Relaxed structures: amorphous Si60B25P15 oxide

A learned potential made each cell by melting and quenching, and DFT then relaxed it at 0 K.

A cell of the glass, with its volume free (B9O66P5Si20), relaxed in r2SCAN+rVV10:
100
Lattice="11.214 0 0 0 11.214 0 0 0 11.214" pbc="T T T"
O 1.946 8.572 0.242
O 10.144 6.239 0.277
O 3.789 5.15 0.379
O 4.65 0.53 0.494
O 9.445 1.313 0.566
B 8.585 0.278 0.737
O 2.574 2.029 0.703
O 10.601 3.685 0.81
Si 5.15 5.847 0.949
O 8.175 4.578 1.088
Si 9.746 4.996 1.224
Si 3.338 0.807 1.409
O 2.27 10.799 1.484
O 4.774 7.268 1.636
Si 1.812 9.275 1.683
O 7.972 0.091 1.948
O 5.762 4.784 2.011
Si 7.207 4.121 2.307
O 0.289 9.242 2.3
O 7.039 2.499 2.358
O 2.719 8.46 2.738
O 10.039 5.286 2.786
Si 4.322 8.248 2.824
O 4.99 9.722 2.78
O 3.923 0.974 2.906
Si 7.494 1.139 3.073
O 6.862 6.849 3.619
O 7.991 4.416 3.697
Si 4.844 11.093 3.688
B 9.344 4.656 3.794
P 10.976 9.249 3.779
O 10.272 10.701 3.814
O 6.318 0.471 3.914
O 8.745 1.346 4.16
O 10.087 8.182 4.175
O 4.554 7.569 4.305
P 5.878 6.799 4.686
O 1.037 9.526 4.661
O 10.018 4.129 4.838
P 9.715 0.43 4.936
O 5.353 5.334 5.025
O 4.183 10.714 5.079
O 1.454 7.281 5.425
B 1.756 8.622 5.455
O 10.83 1.162 5.578
B 4.283 4.843 5.642
O 8.894 10.787 5.917
O 6.346 7.351 6.027
O 3.326 4.22 6.061
O 2.671 9.084 6.32
Si 10.316 4.21 6.405
Si 3.816 10.217 6.557
O 5.815 1.171 6.736
O 10.822 5.701 6.669
Si 0.721 6.798 6.784
O 0.18 3.123 6.892
B 11.102 1.75 7.098
O 4.161 6.773 7.195
O 8.967 4.01 7.308
O 0.03 8.152 7.324
O 7.714 8.942 7.27
O 5.089 9.451 7.265
Si 6.224 8.287 7.353
O 3.187 0.142 7.48
Si 8.549 10.283 7.453
O 0.955 0.975 7.589
O 9.785 1.548 7.757
O 1.779 6.245 7.917
P 6.437 1.141 8.049
B 2.213 0.925 8.067
O 7.528 0.037 8.251
Si 8.858 2.759 8.323
P 3.247 6.555 8.315
O 7.244 2.416 8.444
O 9.839 10.029 8.367
O 6.269 7.466 8.746
Si 10.927 8.896 8.71
O 5.452 0.892 9.241
O 2.63 1.573 9.232
O 3.703 5.415 9.244
O 1.099 9.576 9.22
O 3.124 7.779 9.275
O 8.555 6.342 9.702
O 9.301 3.121 9.832
O 10.448 7.828 9.813
Si 7.131 7.043 10.046
Si 2.419 9.058 9.982
O 3.542 10.203 9.979
O 2.173 3.971 10.286
B 9.703 6.807 10.329
Si 4.907 10.999 10.311
O 0.393 1.945 10.426
B 3.205 4.835 10.414
Si 1.94 2.377 10.453
O 6.055 9.901 10.508
B 7.348 9.637 10.829
O 7.692 8.329 10.895
Si 10.216 2.496 11.004
O 6.168 6.129 10.952
O 8.307 10.606 10.965

A cell of the glass, with its volume free (B9O68P5Si21), relaxed in r2SCAN+rVV10:
103
Lattice="11.0463 0 0 0 11.0463 0 0 0 11.0463" pbc="T T T"
P 10.433 8.742 0.032
P 7.869 10.027 -0.001
O 3.945 5.147 0.186
O 5.03 7.457 0.223
O 5.436 2.133 0.27
P 0.548 5.083 0.292
O 9.427 9.986 0.299
O 1.647 3.962 0.433
O 7.242 0.171 0.513
B 10.791 1.271 0.459
O 0.743 9.25 0.544
O 7.328 8.683 0.572
B 8.644 2.489 0.672
O 0.69 0.515 1.151
O 9.737 1.783 1.159
O 9.975 7.757 1.215
B 1.313 10.366 1.213
Si 4.148 1.881 1.285
Si 2.953 4.533 1.287
Si 5.917 8.198 1.303
O 7.981 3.336 1.523
O 0.009 5.217 1.75
O 5.073 9.455 1.769
O 2.416 10.054 1.949
O 3.661 3.257 1.992
O 2.358 5.615 2.323
O 4.248 0.748 2.438
O 6.481 7.215 2.456
Si 3.906 10.208 2.596
P 10.279 7.737 2.747
B 1.003 5.596 2.798
Si 8.098 3.549 3.117
O 0.548 7.13 3.102
O 10.213 9.229 3.191
O 9.073 6.979 3.307
O 9.647 3.469 3.546
O 7.43 4.992 3.528
Si 7.468 6.588 3.555
O 7.264 2.37 3.876
O 0.851 4.831 3.968
O 4.057 9.517 4.056
O 8.29 10.95 4.121
Si 9.622 10.091 4.491
Si 10.767 3.918 4.622
Si 7.774 1.249 4.917
O 7.145 7.347 4.951
O 10.77 0.009 5.072
O 0.393 2.609 5.36
O 9.196 8.949 5.526
Si 3.866 8.982 5.586
O 9.038 1.842 5.734
O 9.935 4.784 5.714
O 2.257 8.717 5.658
Si 10.563 1.382 5.963
O 6.748 0.944 6.131
O 0.119 7.085 6.051
Si 8.075 7.975 6.121
O 4.507 7.581 6.231
O 4.575 10.096 6.509
Si 10.163 6.012 6.71
Si 1.412 7.798 6.696
O 3.404 2.739 6.802
O 8.729 6.761 6.927
O 6.071 3.009 7.038
O 4.575 5.074 6.998
B 6.782 1.855 7.181
O 2.326 6.564 7.2
O 7.256 8.954 7.154
O 2.791 0.489 7.282
Si 3.928 6.508 7.339
O 10.743 1.048 7.524
B 2.646 1.821 7.472
Si 4.62 3.545 7.486
O 0.89 8.802 7.848
Si 4.041 10.57 7.986
O 10.63 5.462 8.15
O 7.523 1.635 8.309
O 1.753 2.228 8.449
O 8.911 3.551 8.528
P 6.791 8.935 8.616
O 3.021 9.46 8.647
B 1.665 9.641 8.579
O 5.437 9.478 8.789
O 4.712 0.751 8.883
Si 0.63 1.112 8.858
O 4.214 6.695 8.929
B 8.209 2.519 9.111
O 4.476 3.305 9.105
O 6.949 7.498 9.081
Si 9.642 4.811 9.236
O 1.087 10.671 9.266
O 7.825 9.793 9.455
B 7.273 6.245 9.63
O 8.547 5.883 9.723
O 10.211 8.181 9.773
Si 4.481 1.923 9.977
O 6.252 5.49 10.073
O 10.885 1.584 10.178
Si 4.773 6.167 10.337
O 8.214 2.387 10.443
O 10.442 4.349 10.574
O 1.027 6.315 10.713
O 3.2 1.534 10.988

A cell of the glass, with its volume free (B9O68P5Si21), relaxed in r2SCAN+rVV10:
103
Lattice="11.3326 0 0 0 11.3326 0 0 0 11.3326" pbc="T T T"
O 8.627 5.705 0.059
O 5.875 10.837 0.128
O 4.75 4.277 0.195
O 10.071 3.671 0.276
B 10.999 2.713 0.559
O 3.228 8.978 0.876
Si 2.673 7.463 1.074
Si 9.188 4.671 1.172
O 3.922 6.478 1.194
O 8.478 8.933 1.223
Si 9.94 9.62 1.344
O 10.75 1.836 1.552
Si 4.508 5.053 1.582
Si 5.736 10.449 1.703
B 3.123 9.912 1.883
O 7.969 3.956 2.007
O 11.028 8.618 1.962
O 6.247 8.929 2.005
O 4.317 1.949 2.07
B 7.582 8.727 2.245
O 10.14 5.383 2.276
O 4.226 10.603 2.255
O 9.904 10.865 2.357
O 6.794 0.077 2.465
O 3.384 4.245 2.492
O 5.835 5.316 2.468
O 1.88 7.449 2.495
O 1.933 10.067 2.561
Si 10.166 1.053 2.82
Si 1.003 8.755 2.906
P 3.484 2.746 2.961
O 1.976 2.326 3.133
Si 7.102 4.651 3.222
O 8.752 1.492 3.513
O 8.046 8.403 3.487
Si 7.451 0.559 3.857
O 0.026 1.157 3.913
Si 9.792 5.53 3.857
B 1.347 1.411 3.981
O 8.162 5.641 3.953
O 4.038 2.819 4.437
O 6.513 3.749 4.42
O 10.518 6.79 4.487
O 0.626 8.88 4.458
O 6.274 1.251 4.709
O 10.324 4.213 4.66
O 7.9 10.66 4.783
O 2.148 0.789 4.901
Si 5.551 2.625 5.043
Si 8.082 9.076 4.962
Si 10.901 8.084 5.386
O 9.509 8.845 5.665
O 6.917 8.456 5.902
O 0.874 3.097 6.175
Si 10.852 4.007 6.171
P 1.834 0.097 6.286
O 3.074 10.5 6.357
O 0.499 10.9 6.47
O 3.151 6.562 6.626
O 5.302 2.604 6.663
O 0.223 7.7 6.802
O 11.237 5.375 6.888
O 9.718 3.253 7.04
B 3.818 9.735 7.201
O 5.169 9.931 7.211
O 2.27 1.205 7.328
Si 6.23 8.702 7.341
Si 1.832 2.762 7.431
O 3.172 3.681 7.369
O 5.389 4.96 7.485
B 0.344 6.525 7.464
P 4.713 3.688 7.643
P 3.747 7.224 7.779
O 5.301 7.446 7.815
O 3.22 8.722 7.918
B 9.362 3.349 8.354
O 7.413 8.974 8.418
O 1.054 2.982 8.822
O 0.79 6.484 8.753
O 9.215 4.575 8.946
O 9.685 10.931 9.01
O 9.174 2.199 9.057
O 4.789 3.074 9.088
B 8.237 8.091 9.054
O 7.062 0.53 9.164
O 3.403 6.564 9.167
O 7.854 6.795 9.172
O 0.446 9.478 9.169
Si 8.668 0.757 9.501
O 9.46 8.486 9.555
P 10.447 9.716 9.671
Si 1.93 6.181 9.819
Si 8.15 5.374 9.87
O 6.851 4.431 9.979
B 1.247 3.45 10.099
O 1.901 4.628 10.304
Si 5.636 3.502 10.444
Si 6.728 0.686 10.788
O 8.359 0.702 11.135
O 6.086 2.116 11.104
O 0.804 2.674 11.142
O 1.744 7.054 11.156
O 10.404 10.074 11.196

A cell of the glass, with its volume free (B9O68P5Si21), relaxed in r2SCAN+rVV10:
103
Lattice="11.384 0 0 0 11.384 0 0 0 11.384" pbc="T T T"
O 7.776 5.034 0.123
O 5.211 9.608 0.077
O 1.642 3.016 0.201
O 5.557 3.501 0.498
O 5.463 6.112 0.594
P 1.59 10.826 0.623
Si 1.605 4.572 0.677
O 3.074 5.164 0.803
O 3.479 7.756 0.803
O 7.23 1.921 0.944
B 5.9 2.249 0.872
O 4.859 1.378 1.103
O 0.562 10.021 1.249
O 7.018 10.987 1.343
B 7.763 0.733 1.362
Si 4.055 6.33 1.384
Si 5.85 9.933 1.529
O 2.459 0.328 1.575
O 9.942 4.738 1.647
Si 8.424 5.292 1.594
O 8.988 0.678 1.997
O 8.449 6.841 2.012
O 0.87 4.652 2.104
O 6.5 8.598 2.142
Si 3.952 0.597 2.179
O 9.111 9.334 2.337
B 10.981 4.878 2.523
O 4.666 10.55 2.474
O 7.437 4.495 2.583
Si 7.977 8.207 2.689
O 4.199 6.273 2.963
Si 9.264 10.818 2.996
O 3.725 1.479 3.502
O 5.971 2.847 3.55
O 10.793 5.293 3.809
O 10.682 11.028 3.802
O 3.726 4.134 3.992
P 6.885 4.084 3.983
B 4.402 5.427 4.118
Si 4.46 2.735 4.208
O 8.102 10.776 4.195
O 7.826 8.132 4.322
O 5.883 5.19 4.393
O 7.926 3.734 4.938
B 0.085 5.228 4.976
Si 8.164 9.46 5.179
O 3.868 6.132 5.33
Si 10.791 10.569 5.347
O 0.617 4.033 5.421
O 9.735 9.375 5.614
O 4.708 2.369 5.757
O 0.2 6.372 5.756
O 0.861 10.086 5.858
O 10.346 0.481 6.296
B 0.757 3.19 6.444
O 1.742 2.269 6.546
O 7.273 9.686 6.504
O 6.107 0.353 6.726
O 9.466 5.46 6.821
P 4.39 6.282 6.759
O 5.582 7.085 7.027
Si 5.04 1.519 7.059
Si 10.751 6.417 7.123
B 1.427 10.174 7.101
B 6.783 10.696 7.256
O 4.498 4.801 7.353
B 9.799 0.454 7.512
O 3.69 0.758 7.531
O 11.197 3.236 7.506
O 7.119 4.421 7.531
O 3.121 6.784 7.576
O 2.152 9.166 7.611
Si 2.195 1.27 7.761
O 10.166 7.812 7.754
O 1.252 11.344 7.835
Si 8.449 5.109 8.01
O 9.445 1.641 8.169
O 5.48 2.539 8.243
Si 5.695 4.149 8.234
O 9.48 10.681 8.17
O 0.189 5.768 8.384
P 10.259 2.854 8.629
Si 2.728 8.005 8.56
O 7.051 10.74 8.633
O 9.281 3.963 8.95
O 8.277 6.411 8.954
O 2.067 2.085 9.151
Si 9.324 7.634 9.159
P 8.419 10.496 9.354
O 3.927 8.464 9.54
O 1.579 7.557 9.61
O 8.511 8.96 9.592
O 5.783 4.794 9.698
Si 0.415 6.478 9.843
O 11.013 2.502 9.91
O 10.419 7.229 10.283
Si 1.135 2.02 10.459
O 8.647 11.333 10.514
O 0.778 5.365 10.92
O 0.997 0.509 10.994
Si 3.81 8.905 11.098
O 2.626 10.054 11.122
Si 6.169 4.856 11.264

A cell of the glass, with its volume free (B9O68P5Si21), relaxed in r2SCAN+rVV10:
103
Lattice="11.32 0 0 0 11.32 0 0 0 11.32" pbc="T T T"
O 10.392 9.746 0.014
O 9.841 3.233 0.332
O 9.15 6.134 0.271
P 5.567 10.487 0.484
O 3.444 5.029 0.681
O 4.397 0.166 0.821
O 6.883 11.025 0.81
O 2.038 10.007 0.927
Si 9.982 11.041 0.859
O 5.815 4.144 1.036
B 6.679 3.085 1.062
B 1.154 10.788 1.222
O 5.249 9.139 1.273
O 0.125 0.264 1.438
O 7.058 7.082 1.362
P 8.59 6.716 1.464
B 9.974 3.261 1.688
Si 4.329 4.141 1.668
O 3.839 2.592 1.855
O 9.251 8.111 1.87
Si 4.122 1.037 2.217
Si 6.157 8.157 2.2
O 9.167 10.512 2.171
O 6.855 2.463 2.259
O 9.609 2.159 2.434
O 10.427 4.375 2.354
O 8.711 5.938 2.835
P 8.82 9.213 2.938
B 6.683 1.315 2.978
O 7.25 9.074 2.998
O 5.445 0.776 3.108
O 4.229 4.942 3.08
O 5.164 7.295 3.115
O 2.983 0.396 3.157
B 9.775 5.118 3.284
O 7.695 0.822 3.717
O 2.939 9.467 3.827
Si 9.015 1.745 3.894
P 4.402 6.202 3.966
O 2.963 6.832 4.064
B 3.291 10.751 4.116
O 9.441 9.079 4.243
O 10.094 0.843 4.635
O 10.032 5.063 4.62
O 8.52 3.024 4.742
Si 2.53 8.25 4.804
O 0.966 8.323 5.119
O 5.063 5.861 5.211
O 3.896 11.05 5.294
Si 8.99 4.296 5.632
O 0.96 1.666 5.71
O 6.294 10.119 5.657
Si 11.012 0.648 5.928
O 3.524 2.294 5.936
O 7.741 5.271 5.883
B 0.077 9.058 5.886
O 0.169 10.431 5.95
O 6.679 7.803 6.087
O 3.417 8.32 6.157
B 7.059 9.122 6.214
Si 5.216 11.161 6.231
O 5.671 1.419 6.327
B 4.782 2.46 6.491
Si 2.199 1.849 6.724
O 10.576 8.347 6.694
Si 7.233 6.455 6.86
O 8.164 9.481 6.931
O 9.611 3.73 7.011
O 5.083 3.575 7.206
O 10.237 1.165 7.274
O 2.208 0.422 7.538
O 3.63 5.967 7.46
Si 3.397 7.55 7.57
Si 9.232 8.429 7.57
O 8.534 6.981 7.681
O 4.946 10.758 7.788
O 2.061 2.982 7.876
O 6.184 5.837 7.924
Si 4.822 4.974 7.974
Si 9.901 2.551 8.083
O 1.872 7.775 8.133
O 4.438 8.3 8.575
O 0.338 5.813 8.716
O 9.591 8.961 9.04
Si 4.455 9.86 9.02
Si 1.821 11.264 9.045
O 11.11 2.928 9.07
O 0.446 10.428 9.144
O 8.732 2.349 9.192
P 1.169 6.885 9.232
Si 1.351 2.792 9.322
O 4.344 4.662 9.512
O 3.011 10.313 9.537
O 1.677 1.302 9.922
Si 10.901 9.282 9.889
O 2.395 6.435 10.117
O 0.48 7.948 10.134
O 5.429 10.075 10.317
O 1.932 3.841 10.365
Si 3.057 4.979 10.444
Si 8.808 2.271 10.811
O 9.251 0.767 11.238
O 7.317 2.699 11.262
